Relaxed surfaces of C3Zr6Se6In2 (P63/m)

Miller indices refer to the conventional cell with roughly a = 6.2 Å, c = 21.7 Å. A slab's termination, or an adsorbate's site, needn't be the most stable one. Unless it was free, the lattice is the bulk crystal's, which may come from another functional.

A (0001) slab (6 C, 4 In, 12 Se and 12 Zr atoms), relaxed in r2SCAN with the first 20 atoms held:
34
Lattice="6.1409 0 0 -3.0705 5.3182 0 0 0 36.4428" pbc="T T F"
C 0 0 12.861
C 3.07 1.773 12.87
C 0 3.545 12.851
Zr 4.096 0.013 14.132
Zr 1.034 1.765 14.132
Zr 4.082 3.541 14.132
Se -1.014 1.786 15.894
Se 2.03 3.547 15.894
Se -1.017 5.303 15.894
In 0 0 18.221
In 3.07 1.773 18.221
Se -1.014 1.786 20.549
Se 2.03 3.547 20.549
Se -1.017 5.303 20.549
Zr 4.096 0.013 22.311
Zr 1.034 1.765 22.311
Zr 4.082 3.541 22.311
C 0 0 23.582
C 3.07 1.773 23.573
C 0 3.545 23.591
In 0 3.545 7.846
Se 4.109 0.028 9.83
Se 1.04 1.745 9.83
Se 4.062 3.545 9.83
Zr -1.013 1.786 11.589
Zr 2.031 3.548 11.589
Zr -1.017 5.303 11.589
Zr -1.013 1.771 24.854
Zr 2.044 3.555 24.854
Zr -1.03 5.31 24.854
Se 4.065 0.003 26.613
Se 1.04 1.796 26.613
Se 4.106 3.519 26.613
In 0 0 28.601

A (0001) slab (6 C, 4 In, 12 Se and 12 Zr atoms), relaxed in r2SCAN with the first 17 atoms held:
34
Lattice="6.1409 0 0 -3.0705 5.3182 0 0 0 34.1154" pbc="T T F"
C 0 0 12.861
C 3.07 1.773 12.87
C 0 3.545 12.851
Zr 4.096 0.013 14.132
Zr 1.034 1.765 14.132
Zr 4.082 3.541 14.132
Se -1.014 1.786 15.894
Se 2.03 3.547 15.894
Se -1.017 5.303 15.894
In 0 0 18.221
In 3.07 1.773 18.221
Se -1.014 1.786 20.549
Se 2.03 3.547 20.549
Se -1.017 5.303 20.549
Zr 4.096 0.013 22.311
Zr 1.034 1.765 22.311
Zr 4.082 3.541 22.311
In 0 0 7.81
In 0 3.545 7.814
Se 4.085 0.019 9.81
Se 1.044 1.771 9.81
Se 4.083 3.528 9.81
Zr -1.011 1.777 11.64
Zr 2.037 3.554 11.64
Zr -1.026 5.305 11.64
C 0 0 23.555
C 3.07 1.773 23.552
C 0 3.545 23.569
Zr -1.017 1.779 24.898
Zr 2.039 3.548 24.898
Zr -1.021 5.31 24.898
Se 4.095 0.004 26.598
Se 1.026 1.77 26.598
Se 4.09 3.545 26.598
